Relaxed point defects in ZrTaC2 (R-3m)

Each is one defect in a periodic cell, named by the atoms that it adds and removes. Nearby atoms may have rearranged, and its site needn't be the most stable one. Unless it was free, the lattice is the bulk crystal's, which may come from another functional.

One interstitial He atom (C6HeTa3Zr3), relaxed in r2SCAN with the lattice free:
13
Lattice="4.882 2.8174 0.0051 -4.882 2.8174 0.0051 0 -1.8685 5.4091" pbc="T T T"
Zr 0.002 0.08 0.082
Zr -1.701 2.777 0.064
Zr 1.705 2.777 0.064
C -1.625 0.941 1.484
C 1.629 0.941 1.484
C 0.002 3.768 1.665
Ta 0.002 1.891 2.678
Ta -3.264 1.867 2.78
Ta 3.268 1.867 2.78
C 0.002 -0.009 4.017
C -1.66 2.832 4.032
C 1.664 2.832 4.032
He 0.002 1.89 5.053
